Relaxed structures from a DFT study of the aqueous equilibrium [In(H2O)6]³⁺ + C6H12NO4⁻ ⇌ [In(C6H12NO4)(H2O)3]²⁺ + 3 H2O; ligand, in any protonation state: bicinate

They can include metastable forms and fragments. Learned potentials proposed many of the starting structures.

A dissolved species (6 C, 18 H, 1 In, 1 N and 7 O atoms, charge +2, singlet), relaxed in B3LYP-D4 in a continuum of water:
33
pbc="F F F"
In -0.998 -0.072 -0.438
N 1.168 0.526 0.33
C 2.096 -0.629 0.229
C 1.808 -1.445 -1.018
O 0.414 -1.812 -1.049
C 1.002 0.982 1.737
C 0.102 0.062 2.533
O -1.149 -0.028 1.819
C 1.6 1.651 -0.524
C 0.444 2.531 -0.998
O -0.727 1.996 -1.038
O 0.683 3.687 -1.364
H 3.141 -0.278 0.225
H 1.956 -1.264 1.112
H 2.426 -2.352 -1.034
H 1.991 -0.876 -1.939
H 1.986 1.058 2.227
H 0.556 1.986 1.714
H -0.08 0.496 3.526
H 0.525 -0.945 2.652
H 2.347 2.271 -0.004
H 2.073 1.257 -1.435
O -2.307 -1.91 -0.128
O -3.11 0.772 -0.316
O -1.438 -0.351 -2.627
H 0.263 -2.59 -0.486
H -1.742 -0.679 2.23
H -2.376 -2.48 -0.914
H -2.005 -2.491 0.591
H -3.139 1.711 -0.065
H -3.705 0.311 0.299
H -2.191 0.173 -2.95
H -1.613 -1.268 -2.897

A dissolved species (6 C, 20 H, 1 In, 1 N and 8 O atoms, charge +2, singlet), relaxed in B3LYP-D4 in a continuum of water:
36
pbc="F F F"
In 0.979 0.59 -0.555
N -0.534 -0.486 1.028
C -1.982 -0.089 1.083
C -2.816 -0.22 -0.178
O -2.505 0.816 -1.132
C -0.448 -1.957 0.808
C 0.953 -2.432 0.48
O 1.458 -1.714 -0.658
C 0.073 -0.114 2.331
C 1.581 0.128 2.333
O 2.141 0.488 1.225
O 2.195 0.038 3.399
H -2.465 -0.718 1.852
H -2.032 0.948 1.437
H -2.703 -1.201 -0.662
H -3.867 -0.112 0.127
H -0.82 -2.485 1.703
H -1.101 -2.213 -0.035
H 1.666 -2.266 1.298
H 0.934 -3.508 0.259
H -0.169 -0.865 3.099
H -0.363 0.842 2.656
O -0.481 2.294 -0.146
O 2.139 2.606 -0.716
O -0.256 0.181 -2.329
O 2.714 0.256 -2.022
H -3.291 1.023 -1.661
H 1.079 -2.088 -1.472
H -0.219 3.147 -0.525
H -1.364 2.067 -0.522
H 2.105 3.032 -1.59
H 3.086 2.509 -0.514
H -0.017 0.707 -3.111
H -1.197 0.419 -2.088
H 2.839 0.956 -2.685
H 2.691 -0.579 -2.519

A dissolved species (6 C, 22 H, 1 In, 1 N and 9 O atoms, charge +2, singlet), relaxed in B3LYP-D4 in a continuum of water:
39
pbc="F F F"
In -2.969 1.118 -0.639
N 1.935 -0.499 1.206
C 3.135 -0.203 2.077
C 4.288 0.505 1.397
O 4.99 -0.384 0.535
C 2.199 -1.57 0.174
C 0.949 -2.182 -0.435
O 0.24 -1.295 -1.299
C 1.293 0.735 0.652
C -0.223 0.61 0.72
O -0.872 1.379 -0.061
O -0.71 -0.188 1.545
H 3.458 -1.164 2.499
H 2.758 0.43 2.891
H 4.948 0.864 2.206
H 3.934 1.391 0.843
H 2.758 -2.361 0.69
H 2.843 -1.129 -0.597
H 0.241 -2.493 0.344
H 1.267 -3.081 -0.986
H 1.578 1.592 1.278
H 1.639 0.913 -0.371
O -2.394 1.78 -2.725
O -3.313 0.102 1.328
O -5 0.363 -1.309
O -2.367 -0.861 -1.468
O -3.658 2.959 -0.044
H -2.84 -1.606 -1.062
H -4.118 3.394 -0.778
H -3.83 -0.719 1.268
H -2.582 1.131 -3.425
H -5.681 1.058 -1.334
H 5.728 0.097 0.132
H -1.391 -1.07 -1.39
H 1.225 -0.886 1.853
H -2.814 2.609 -3.011
H 0.754 -1.124 -2.104
H -2.382 -0.157 1.59
H -5.017 -0.055 -2.188

A dissolved species (6 C, 16 H, 1 In, 1 N and 6 O atoms, charge +2, singlet), relaxed in B3LYP-D4 in a continuum of water:
30
pbc="F F F"
In 0.994 0.285 -0.72
N -0.883 0.166 0.603
C -1.975 -0.341 -0.277
C -1.527 -1.539 -1.098
O -0.301 -1.186 -1.784
C -0.601 -0.77 1.732
C 0.851 -0.721 2.18
O 1.736 -0.917 1.049
C -1.113 1.554 1.065
C 0.145 2.431 1.129
O 1.168 2.083 0.415
O 0.115 3.455 1.813
H -2.259 0.478 -0.95
H -2.856 -0.623 0.321
H -2.297 -1.772 -1.846
H -1.343 -2.43 -0.482
H -1.261 -0.532 2.581
H -0.831 -1.789 1.398
H 1.126 0.249 2.613
H 1.04 -1.505 2.923
H -1.603 1.562 2.049
H -1.784 2.058 0.353
O 0.551 1.562 -2.475
O 2.926 -0.174 -1.598
H 0.132 -1.972 -2.159
H 1.831 -1.866 0.853
H 1.109 2.356 -2.553
H 0.577 1.121 -3.342
H 3.396 -0.942 -1.224
H 2.939 -0.283 -2.566

A dissolved species with 12 outer waters (6 C, 42 H, 1 In, 1 N and 19 O atoms, charge +2, singlet), relaxed in B3LYP-D4 in a continuum of water:
69
pbc="F F F"
In 0.718 0.131 -0.315
N 2.883 0.685 0.579
C 3.836 -0.437 0.42
C 3.571 -1.189 -0.874
O 2.193 -1.576 -0.942
C 2.618 1.004 2.003
C 1.754 -0.048 2.668
O 0.565 -0.261 1.886
C 3.322 1.89 -0.141
C 2.156 2.824 -0.443
O 0.985 2.319 -0.433
O 2.39 4.018 -0.716
H 4.874 -0.068 0.446
H 3.704 -1.127 1.262
H 4.211 -2.08 -0.931
H 3.762 -0.562 -1.757
H 3.567 1.102 2.556
H 2.104 1.974 2.043
H 1.47 0.302 3.671
H 2.284 -1.006 2.772
H 4.097 2.433 0.423
H 3.754 1.603 -1.111
O -0.59 -1.738 -0.489
O -1.397 0.924 -0.24
O 0.655 0.331 -2.514
H 2.015 -2.363 -0.369
H 0.194 -1.158 2.158
H -0.807 -1.881 -1.449
H -0.096 -2.542 -0.188
H -1.578 1.904 -0.246
H -1.993 0.48 0.405
H 0.261 1.197 -2.846
H 0.114 -0.391 -2.915
O 1.117 -3.545 0.573
H 1.102 -4.505 0.448
H 0.743 -3.36 1.474
O -0.353 2.577 -3.502
H -0.118 3.375 -2.978
H -1.338 2.565 -3.46
O -0.072 -2.628 2.794
H -1.04 -2.793 2.931
H 0.358 -2.69 3.682
O -3.125 2.71 -3.068
H -3.274 1.752 -2.902
H -2.914 3.069 -2.18
O 1.21 -2.709 5.215
H 0.618 -2.604 5.977
H 1.674 -3.544 5.381
O -2.765 -2.83 3.068
H -3.154 -3.669 2.778
H -2.926 -2.196 2.324
O 0.049 4.808 -1.838
H 0.929 4.652 -1.405
H 0.045 5.728 -2.142
O -2.022 3.519 -0.583
H -1.281 4.066 -0.945
H -2.418 4.04 0.131
O -1.122 -1.655 -3.117
H -1.968 -1.145 -3.025
H -1.264 -2.345 -3.782
O -2.852 -1.057 1.002
H -3.655 -1.107 0.437
H -2.137 -1.47 0.47
O -3.078 0.023 -2.364
H -2.463 0.315 -1.656
H -3.831 -0.38 -1.878
O -5.046 -1.112 -0.742
H -5.814 -0.565 -0.514
H -5.413 -1.98 -0.975
